Relaxed structures from a DFT study of Ru on Ag's site at the coherent twin boundary on (111) in Ag (Fm-3m)

They can include metastable forms and reference structures, such as a clean host or a free molecule. Learned potentials proposed many of the starting structures, and made any amorphous part.

A guest at one site (Ag167Ru, net moment 1.4 μB), relaxed in r2SCAN:
168
Lattice="8.7081 -5.0276 0 0 10.0552 0 0 0 33.2044" pbc="T T T"
Ag 7.257 -2.513 -0.003
Ag 2.904 0 -0.003
Ag 1.452 2.515 -0.003
Ag 7.256 2.513 -0.003
Ag 5.804 5.027 -0.003
Ag 1.452 7.541 -0.003
Ag 5.811 -3.355 2.373
Ag 1.453 -0.839 2.367
Ag 4.355 -0.839 2.366
Ag 7.258 -0.836 2.366
Ag 0 1.677 2.367
Ag 2.897 1.673 2.373
Ag 5.804 1.676 2.366
Ag 1.451 4.191 2.366
Ag 4.353 4.188 2.366
Ag 7.256 4.189 2.367
Ag 0 6.71 2.373
Ag 2.905 6.703 2.366
Ag 2.907 -1.679 4.733
Ag 5.809 -1.678 4.737
Ag 4.35 0.835 4.737
Ag 7.256 0.842 4.737
Ag 2.899 3.35 4.737
Ag 5.801 3.349 4.733
Ag 0 3.357 4.733
Ag 1.452 5.87 4.737
Ag 4.358 5.863 4.737
Ag 7.272 -4.198 4.751
Ag 1.436 0.829 4.751
Ag 0 8.397 4.751
Ag 4.349 -2.511 7.104
Ag 7.271 -2.541 7.104
Ru 0 0 7.104
Ag 2.872 0.001 7.104
Ag 5.805 0 7.104
Ag 1.437 2.486 7.104
Ag 4.359 2.517 7.104
Ag 7.273 2.54 7.104
Ag 0 5.022 7.104
Ag 2.903 5.028 7.104
Ag 5.836 5.029 7.104
Ag 1.435 7.568 7.104
Ag 7.272 -4.198 9.458
Ag 2.907 -1.679 9.476
Ag 5.809 -1.678 9.471
Ag 1.436 0.829 9.458
Ag 4.35 0.835 9.471
Ag 7.256 0.842 9.471
Ag 2.899 3.35 9.471
Ag 5.801 3.349 9.476
Ag 0 3.357 9.476
Ag 1.452 5.87 9.471
Ag 4.358 5.863 9.471
Ag 0 8.397 9.458
Ag 5.811 -3.355 11.835
Ag 1.453 -0.839 11.841
Ag 4.355 -0.839 11.842
Ag 7.258 -0.836 11.842
Ag 0 1.677 11.841
Ag 2.897 1.673 11.835
Ag 5.804 1.676 11.842
Ag 1.451 4.191 11.842
Ag 4.353 4.188 11.842
Ag 7.256 4.189 11.841
Ag 0 6.71 11.835
Ag 2.905 6.703 11.842
Ag 4.355 -2.515 14.215
Ag 7.257 -2.513 14.211
Ag 0 0 14.212
Ag 2.904 0 14.211
Ag 5.805 0 14.213
Ag 1.452 2.515 14.211
Ag 4.353 2.513 14.215
Ag 7.256 2.513 14.211
Ag 0 5.029 14.215
Ag 2.903 5.028 14.213
Ag 5.804 5.027 14.211
Ag 1.452 7.541 14.211
Ag 7.257 -4.19 16.583
Ag 2.902 -1.675 16.584
Ag 5.806 -1.676 16.586
Ag 1.451 0.838 16.583
Ag 4.354 0.837 16.586
Ag 7.256 0.839 16.586
Ag 0 3.351 16.584
Ag 2.902 3.352 16.586
Ag 5.806 3.352 16.584
Ag 1.452 5.866 16.586
Ag 4.355 5.865 16.586
Ag 0 8.379 16.583
Ag 5.806 -3.352 18.957
Ag 1.451 -0.838 18.957
Ag 4.354 -0.839 18.958
Ag 7.258 -0.838 18.958
Ag 0 1.675 18.957
Ag 2.902 1.676 18.957
Ag 5.805 1.677 18.958
Ag 1.45 4.19 18.958
Ag 4.354 4.189 18.958
Ag 7.257 4.19 18.957
Ag 0 6.704 18.957
Ag 2.903 6.704 18.958
Ag 4.354 -2.514 21.331
Ag 7.257 -2.514 21.329
Ag 0 0 21.33
Ag 2.903 0 21.329
Ag 5.805 0 21.328
Ag 1.452 2.514 21.329
Ag 4.354 2.514 21.331
Ag 7.257 2.514 21.329
Ag 0 5.028 21.331
Ag 2.903 5.028 21.328
Ag 5.805 5.028 21.329
Ag 1.451 7.541 21.329
Ag 7.257 -4.19 23.706
Ag 2.902 -1.675 23.706
Ag 5.806 -1.675 23.706
Ag 1.451 0.838 23.706
Ag 4.354 0.837 23.706
Ag 7.256 0.838 23.706
Ag 0 3.351 23.706
Ag 2.902 3.352 23.706
Ag 5.806 3.352 23.706
Ag 1.452 5.866 23.706
Ag 4.354 5.865 23.706
Ag 0 8.38 23.706
Ag 4.354 -2.514 26.081
Ag 7.257 -2.514 26.084
Ag 0 0 26.083
Ag 2.903 0 26.084
Ag 5.805 0 26.085
Ag 1.452 2.514 26.084
Ag 4.354 2.514 26.081
Ag 7.257 2.514 26.084
Ag 0 5.028 26.081
Ag 2.903 5.028 26.085
Ag 5.805 5.028 26.084
Ag 1.451 7.541 26.084
Ag 5.806 -3.352 28.456
Ag 1.451 -0.838 28.455
Ag 4.354 -0.839 28.455
Ag 7.258 -0.838 28.455
Ag 0 1.675 28.455
Ag 2.902 1.676 28.456
Ag 5.805 1.677 28.455
Ag 1.45 4.19 28.455
Ag 4.354 4.189 28.455
Ag 7.257 4.19 28.455
Ag 0 6.704 28.456
Ag 2.903 6.704 28.455
Ag 7.257 -4.19 30.83
Ag 2.902 -1.675 30.828
Ag 5.806 -1.676 30.827
Ag 1.451 0.838 30.83
Ag 4.354 0.837 30.827
Ag 7.256 0.839 30.827
Ag 0 3.351 30.828
Ag 2.902 3.352 30.827
Ag 5.806 3.352 30.828
Ag 1.452 5.866 30.827
Ag 4.355 5.865 30.827
Ag 0 8.379 30.83
Ag 4.355 -2.515 33.198
Ag 0 0 33.201
Ag 5.805 0 33.2
Ag 4.353 2.513 33.198
Ag 0 5.029 33.198
Ag 2.903 5.028 33.2

A guest at one site (Ag167Ru, net moment 1.6 μB), relaxed in r2SCAN:
168
Lattice="8.7081 -5.0276 0 0 10.0552 0 0 0 33.2044" pbc="T T T"
Ag 7.262 -2.517 0.002
Ag 2.904 -0.001 -0.002
Ag 1.451 2.515 -0.002
Ag 4.349 2.511 0.002
Ag 8.707 5.027 -0.002
Ag 1.451 7.547 0.002
Ag 1.451 -0.824 2.381
Ag 4.359 -0.841 2.361
Ag 7.261 -0.839 2.364
Ag 0.012 1.669 2.381
Ag 2.891 1.669 2.381
Ag 5.803 1.673 2.364
Ag 8.707 1.679 2.364
Ag 1.451 4.196 2.361
Ag 4.35 4.189 2.364
Ag 7.252 4.187 2.361
Ag 2.904 6.707 2.364
Ag 5.808 6.701 2.364
Ag 7.28 -4.19 4.729
Ag 2.891 -1.655 4.729
Ag 5.805 -1.676 4.729
Ru 1.451 0.838 4.727
Ag 4.331 0.838 4.729
Ag 7.257 0.838 4.729
Ag 0.012 3.332 4.729
Ag 2.891 3.332 4.729
Ag 5.805 3.352 4.729
Ag 1.451 5.866 4.729
Ag 4.354 5.866 4.729
Ag 0.012 8.4 4.729
Ag 4.35 -2.512 7.099
Ag 7.251 -2.51 7.1
Ag 0.013 0.008 7.083
Ag 2.889 0.008 7.083
Ag 5.802 0.002 7.099
Ag 1.451 2.498 7.083
Ag 4.36 2.517 7.1
Ag 7.261 2.515 7.099
Ag 0 5.024 7.099
Ag 2.903 5.024 7.099
Ag 5.809 5.03 7.099
Ag 1.451 7.535 7.1
Ag 2.904 -1.673 9.471
Ag 5.806 -1.676 9.47
Ag 1.451 0.838 9.472
Ag 4.352 0.835 9.471
Ag 7.257 0.838 9.471
Ag 0.003 3.351 9.471
Ag 2.899 3.351 9.471
Ag 5.805 3.351 9.47
Ag 8.707 3.355 9.471
Ag 1.451 5.866 9.47
Ag 4.354 5.866 9.471
Ag 7.259 5.863 9.471
Ag 5.805 -3.351 11.841
Ag 1.451 -0.838 11.842
Ag 4.355 -0.838 11.845
Ag 7.256 -0.837 11.841
Ag 0 1.676 11.842
Ag 2.903 1.676 11.842
Ag 5.806 1.676 11.841
Ag 1.451 4.191 11.845
Ag 4.355 4.19 11.841
Ag 7.256 4.189 11.845
Ag 0 6.702 11.841
Ag 2.903 6.702 11.841
Ag 7.257 -2.514 14.213
Ag 0 0 14.215
Ag 2.903 0 14.215
Ag 5.805 0.001 14.216
Ag 8.707 -0.001 14.216
Ag 1.451 2.514 14.215
Ag 4.354 2.514 14.213
Ag 7.258 2.513 14.216
Ag 2.904 5.027 14.216
Ag 5.805 5.029 14.216
Ag 1.451 7.542 14.213
Ag 4.353 7.541 14.216
Ag 7.257 -4.189 16.587
Ag 2.902 -1.676 16.587
Ag 5.805 -1.676 16.586
Ag 1.451 0.838 16.586
Ag 4.354 0.838 16.587
Ag 7.257 0.838 16.589
Ag 0 3.351 16.587
Ag 2.903 3.351 16.587
Ag 5.805 3.352 16.586
Ag 1.451 5.866 16.586
Ag 4.354 5.866 16.589
Ag 0.001 8.38 16.587
Ag 5.806 -3.351 18.96
Ag 1.451 -0.837 18.959
Ag 4.354 -0.838 18.96
Ag 7.257 -0.839 18.96
Ag 0.001 1.675 18.959
Ag 2.902 1.675 18.959
Ag 5.805 1.676 18.96
Ag 1.451 4.19 18.96
Ag 4.354 4.189 18.96
Ag 7.256 4.189 18.96
Ag 0.001 6.704 18.96
Ag 2.902 6.704 18.96
Ag 4.354 -2.514 21.332
Ag 7.258 -2.514 21.331
Ag 0 0 21.332
Ag 2.903 0 21.332
Ag 5.806 0 21.332
Ag 1.451 2.514 21.332
Ag 4.353 2.513 21.331
Ag 7.257 2.513 21.332
Ag 0 5.028 21.332
Ag 2.903 5.028 21.332
Ag 5.805 5.028 21.332
Ag 1.451 7.543 21.331
Ag 7.257 -4.19 23.708
Ag 2.903 -1.676 23.708
Ag 5.806 -1.676 23.707
Ag 1.451 0.838 23.709
Ag 4.354 0.838 23.708
Ag 7.257 0.838 23.71
Ag 0 3.352 23.708
Ag 2.903 3.352 23.708
Ag 5.805 3.351 23.707
Ag 1.451 5.866 23.707
Ag 4.354 5.866 23.71
Ag 0 8.379 23.708
Ag 4.355 -2.513 26.084
Ag 7.257 -2.514 26.085
Ag 0 0 26.085
Ag 2.903 0 26.085
Ag 5.805 -0.001 26.084
Ag 1.451 2.514 26.085
Ag 4.353 2.513 26.085
Ag 7.256 2.515 26.084
Ag 0.001 5.028 26.084
Ag 2.901 5.028 26.084
Ag 5.806 5.026 26.084
Ag 1.451 7.542 26.085
Ag 5.806 -3.353 28.456
Ag 1.451 -0.837 28.458
Ag 4.354 -0.838 28.458
Ag 7.258 -0.838 28.456
Ag 0.001 1.676 28.458
Ag 2.902 1.676 28.458
Ag 5.805 1.675 28.456
Ag 1.451 4.189 28.458
Ag 4.353 4.19 28.456
Ag 7.257 4.19 28.458
Ag -0.001 6.704 28.456
Ag 2.903 6.704 28.456
Ag 7.257 -4.19 30.831
Ag 2.903 -1.676 30.831
Ag 5.807 -1.677 30.827
Ag 1.451 0.838 30.832
Ag 4.354 0.838 30.831
Ag 7.257 0.838 30.827
Ag 0 3.352 30.831
Ag 2.903 3.352 30.831
Ag 5.804 3.351 30.827
Ag 1.451 5.867 30.827
Ag 4.354 5.866 30.827
Ag 0 8.379 30.831
Ag 4.356 -2.514 33.197
Ag 5.807 -0.002 33.197
Ag 7.255 2.513 33.197
Ag 0.001 5.03 33.197
Ag 2.902 5.03 33.197
Ag 5.804 5.026 33.197

A guest at one site (Ag167Ru, net moment 1.6 μB), relaxed in r2SCAN:
168
Lattice="8.7081 -5.0276 0 0 10.0552 0 0 0 33.2044" pbc="T T T"
Ag 2.903 0.014 0.011
Ag 1.464 2.507 0.011
Ag 4.342 2.507 0.011
Ag 5.805 -3.352 2.359
Ag 1.463 -0.818 2.359
Ag 4.342 -0.818 2.359
Ag 7.257 -0.838 2.359
Ag 0.023 1.676 2.359
Ru 2.903 1.676 2.359
Ag 5.782 1.676 2.359
Ag 1.463 4.17 2.359
Ag 4.342 4.17 2.359
Ag 7.257 4.19 2.359
Ag 0 6.703 2.359
Ag 2.903 6.703 2.359
Ag 7.259 -4.187 4.724
Ag 5.802 -1.675 4.724
Ag 8.703 -1.673 4.727
Ag 1.464 0.845 4.707
Ag 4.342 0.845 4.707
Ag 7.254 0.841 4.724
Ag 2.903 3.338 4.707
Ag 5.81 3.355 4.727
Ag 1.45 5.862 4.724
Ag 4.355 5.862 4.724
Ag 0.004 8.38 4.724
Ag 2.903 8.373 4.727
Ag 7.256 -2.512 7.099
Ag 0.005 0.003 7.09
Ag 2.903 -0.001 7.094
Ag 5.8 0.003 7.09
Ag 8.706 0 7.099
Ag 1.45 2.514 7.094
Ag 4.355 2.514 7.094
Ag 7.258 2.516 7.099
Ag 2.903 5.022 7.09
Ag 5.807 5.028 7.099
Ag 1.452 7.54 7.099
Ag 4.353 7.54 7.099
Ag 2.903 -1.677 9.474
Ag 5.806 -1.676 9.472
Ag 1.452 0.838 9.469
Ag 4.354 0.838 9.469
Ag 7.257 0.837 9.472
Ag -0.001 3.352 9.474
Ag 2.903 3.351 9.469
Ag 5.806 3.352 9.474
Ag 8.707 3.352 9.472
Ag 1.452 5.866 9.472
Ag 4.354 5.866 9.472
Ag 7.256 5.865 9.472
Ag 5.805 -3.352 11.847
Ag 1.451 -0.838 11.843
Ag 4.354 -0.838 11.843
Ag 7.257 -0.838 11.845
Ag 0 1.676 11.843
Ag 2.903 1.676 11.843
Ag 5.805 1.676 11.843
Ag 1.451 4.19 11.843
Ag 4.354 4.19 11.843
Ag 7.257 4.19 11.845
Ag 0 6.703 11.847
Ag 2.903 6.704 11.845
Ag 4.353 -2.513 14.217
Ag 7.258 -2.513 14.217
Ag 0 0 14.216
Ag 2.903 0 14.216
Ag 5.805 0 14.216
Ag 1.452 2.514 14.216
Ag 4.354 2.514 14.216
Ag 7.256 2.514 14.217
Ag 0 5.027 14.217
Ag 2.903 5.027 14.216
Ag 5.805 5.027 14.217
Ag 1.452 7.542 14.217
Ag 7.257 -4.19 16.588
Ag 2.903 -1.677 16.59
Ag 5.805 -1.675 16.588
Ag 1.452 0.838 16.588
Ag 4.353 0.838 16.588
Ag 7.256 0.838 16.588
Ag -0.001 3.352 16.59
Ag 2.903 3.351 16.588
Ag 5.806 3.352 16.59
Ag 1.452 5.865 16.588
Ag 4.353 5.865 16.588
Ag 0 8.38 16.588
Ag 5.805 -3.352 18.961
Ag 1.451 -0.837 18.961
Ag 4.354 -0.837 18.961
Ag 7.257 -0.838 18.961
Ag 0 1.676 18.961
Ag 2.903 1.676 18.961
Ag 5.805 1.676 18.961
Ag 1.452 4.189 18.961
Ag 4.354 4.189 18.961
Ag 7.257 4.19 18.961
Ag 0 6.703 18.961
Ag 2.903 6.704 18.961
Ag 4.354 -2.513 21.334
Ag 7.257 -2.514 21.334
Ag -0.001 0 21.333
Ag 2.903 0.001 21.333
Ag 5.806 0 21.333
Ag 1.452 2.513 21.333
Ag 4.353 2.513 21.333
Ag 7.256 2.514 21.334
Ag 0 5.027 21.334
Ag 2.903 5.028 21.333
Ag 5.805 5.027 21.334
Ag 1.452 7.542 21.334
Ag 7.257 -4.191 23.709
Ag 2.903 -1.675 23.711
Ag 5.806 -1.675 23.709
Ag 1.451 0.838 23.71
Ag 4.354 0.838 23.71
Ag 7.256 0.837 23.709
Ag 0.001 3.351 23.711
Ag 2.903 3.352 23.71
Ag 5.805 3.351 23.711
Ag 1.452 5.866 23.709
Ag 4.353 5.866 23.709
Ag -0.001 8.38 23.709
Ag 4.355 -2.513 26.086
Ag 7.257 -2.515 26.086
Ag 0 0 26.087
Ag 2.903 0.001 26.088
Ag 5.805 0 26.087
Ag 1.452 2.513 26.088
Ag 4.353 2.513 26.088
Ag 7.256 2.513 26.086
Ag 0.001 5.028 26.086
Ag 2.903 5.027 26.087
Ag 5.804 5.028 26.086
Ag 1.451 7.542 26.086
Ag 5.805 -3.352 28.457
Ag 1.451 -0.838 28.46
Ag 4.354 -0.838 28.46
Ag 7.258 -0.839 28.456
Ag 0 1.676 28.46
Ag 2.903 1.676 28.462
Ag 5.806 1.676 28.46
Ag 1.451 4.19 28.46
Ag 4.354 4.19 28.46
Ag 7.255 4.189 28.456
Ag 0 6.703 28.457
Ag 2.903 6.705 28.456
Ag 2.903 -1.67 30.836
Ag 5.808 -1.676 30.827
Ag 1.45 0.837 30.833
Ag 4.355 0.837 30.833
Ag 7.258 0.836 30.827
Ag 0.005 3.349 30.836
Ag 5.8 3.349 30.836
Ag 2.903 3.353 30.833
Ag 8.706 3.351 30.827
Ag 1.452 5.868 30.827
Ag 4.353 5.868 30.827
Ag 7.255 5.864 30.827
Ag 4.355 -2.51 33.198
Ag 7.259 -2.517 33.198
Ag 5.811 -0.003 33.195
Ag 7.254 2.511 33.198
Ag 0.004 5.027 33.198
Ag 2.903 5.034 33.195
Ag 5.802 5.027 33.198
Ag 8.703 5.025 33.195
Ag 1.45 7.545 33.198

A guest at one site (Ag167Ru, net moment 1.6 μB), relaxed in r2SCAN:
168
Lattice="8.7081 -5.0276 0 0 10.0552 0 0 0 33.2044" pbc="T T T"
Ag 1.439 -0.831 2.336
Ag 0 1.662 2.336
Ag 7.269 4.197 2.336
Ag 5.8 -3.349 2.356
Ag 4.352 -0.835 2.354
Ag 7.255 -0.842 2.354
Ag 2.908 1.679 2.356
Ag 5.809 1.677 2.354
Ag 1.453 4.186 2.354
Ag 4.357 4.193 2.354
Ag 0 6.697 2.356
Ag 2.899 6.704 2.354
Ag 7.255 -4.189 4.719
Ag 2.898 -1.673 4.715
Ag 5.803 -1.675 4.724
Ag 1.453 0.839 4.719
Ag 4.356 0.84 4.724
Ag 7.257 0.836 4.724
Ag 0 3.346 4.715
Ag 2.905 3.352 4.724
Ag 5.81 3.355 4.715
Ag 1.451 5.863 4.724
Ag 4.353 5.867 4.724
Ag 0 8.378 4.719
Ag 4.353 -2.513 7.099
Ag 7.257 -2.513 7.095
Ag 0 0 7.093
Ag 2.903 0 7.095
Ag 5.805 0 7.099
Ag 1.451 2.514 7.095
Ag 4.355 2.514 7.099
Ag 7.256 2.514 7.095
Ag 0 5.027 7.099
Ag 2.903 5.028 7.099
Ag 5.805 5.027 7.095
Ag 1.452 7.541 7.095
Ag 7.257 -4.19 9.471
Ag 2.902 -1.676 9.473
Ag 5.806 -1.676 9.475
Ag 1.451 0.838 9.471
Ag 4.353 0.837 9.475
Ag 7.257 0.839 9.475
Ag 0 3.351 9.473
Ag 2.902 3.351 9.475
Ag 5.806 3.352 9.473
Ag 1.452 5.867 9.475
Ag 4.355 5.865 9.475
Ag 0 8.379 9.471
Ag 5.806 -3.352 11.846
Ag 1.451 -0.838 11.845
Ag 4.353 -0.839 11.846
Ag 7.258 -0.838 11.846
Ag 0 1.675 11.845
Ag 2.902 1.676 11.846
Ag 5.805 1.677 11.846
Ag 1.45 4.19 11.846
Ag 4.355 4.189 11.846
Ag 7.257 4.19 11.845
Ag 0 6.704 11.846
Ag 2.903 6.705 11.846
Ag 4.354 -2.514 14.22
Ag 7.257 -2.514 14.218
Ag 0 0 14.218
Ag 2.903 0 14.218
Ag 5.805 0 14.216
Ag 1.451 2.514 14.218
Ag 4.354 2.514 14.22
Ag 7.257 2.514 14.218
Ag 0 5.028 14.22
Ag 2.903 5.028 14.216
Ag 5.805 5.027 14.218
Ag 1.451 7.542 14.218
Ag 7.257 -4.19 16.59
Ag 2.902 -1.675 16.591
Ag 5.806 -1.675 16.59
Ag 1.451 0.838 16.59
Ag 4.354 0.837 16.59
Ag 7.256 0.838 16.59
Ag 0 3.351 16.591
Ag 2.902 3.352 16.59
Ag 5.806 3.352 16.591
Ag 1.452 5.866 16.59
Ag 4.354 5.865 16.59
Ag 0 8.38 16.59
Ag 5.805 -3.351 18.962
Ag 1.45 -0.837 18.964
Ag 4.354 -0.838 18.963
Ag 7.257 -0.838 18.963
Ag 0 1.675 18.964
Ag 2.903 1.676 18.962
Ag 5.805 1.677 18.963
Ag 1.451 4.189 18.963
Ag 4.355 4.189 18.963
Ag 7.258 4.19 18.964
Ag 0 6.703 18.962
Ag 2.903 6.704 18.963
Ag 4.354 -2.514 21.336
Ag 7.257 -2.514 21.335
Ag 0 0 21.338
Ag 2.902 0 21.335
Ag 5.805 0 21.333
Ag 1.451 2.513 21.335
Ag 4.354 2.514 21.336
Ag 7.257 2.514 21.335
Ag 0 5.028 21.336
Ag 2.903 5.028 21.333
Ag 5.806 5.028 21.335
Ag 1.451 7.542 21.335
Ag 7.257 -4.19 23.714
Ag 2.902 -1.676 23.713
Ag 5.806 -1.676 23.711
Ag 1.451 0.838 23.714
Ag 4.354 0.837 23.711
Ag 7.256 0.839 23.711
Ag 0 3.351 23.713
Ag 2.902 3.352 23.711
Ag 5.806 3.352 23.713
Ag 1.452 5.866 23.711
Ag 4.354 5.865 23.711
Ag 0 8.38 23.714
Ag 4.355 -2.515 26.086
Ag 7.257 -2.514 26.09
Ag 0 0 26.092
Ag 2.903 0 26.09
Ag 5.805 0 26.087
Ag 1.451 2.514 26.09
Ag 4.353 2.513 26.086
Ag 7.257 2.514 26.09
Ag 0 5.029 26.086
Ag 2.903 5.028 26.087
Ag 5.805 5.027 26.09
Ag 1.452 7.541 26.09
Ag 5.81 -3.355 28.466
Ag 1.453 -0.839 28.462
Ag 4.356 -0.84 28.457
Ag 7.257 -0.836 28.457
Ag 0 1.677 28.462
Ag 2.898 1.673 28.466
Ag 5.803 1.675 28.457
Ag 1.451 4.192 28.457
Ag 4.353 4.188 28.457
Ag 7.255 4.189 28.462
Ag 0 6.709 28.466
Ag 2.905 6.703 28.457
Ag 7.269 -4.197 30.845
Ag 2.908 -1.679 30.825
Ag 5.809 -1.677 30.827
Ag 1.439 0.831 30.845
Ag 4.352 0.835 30.827
Ag 7.255 0.842 30.827
Ag 5.8 3.349 30.825
Ag 0 3.358 30.825
Ag 2.899 3.351 30.827
Ag 1.453 5.869 30.827
Ag 4.357 5.863 30.827
Ag 0 8.393 30.845
Ag 4.354 -2.514 33.193
Ag 7.268 -2.534 33.193
Ru 0 0 33.193
Ag 2.88 0 33.193
Ag 5.805 0 33.193
Ag 1.44 2.494 33.193
Ag 4.354 2.514 33.193
Ag 7.268 2.534 33.193
Ag 0 5.028 33.193
Ag 2.903 5.028 33.193
Ag 5.829 5.028 33.193
Ag 1.44 7.561 33.193
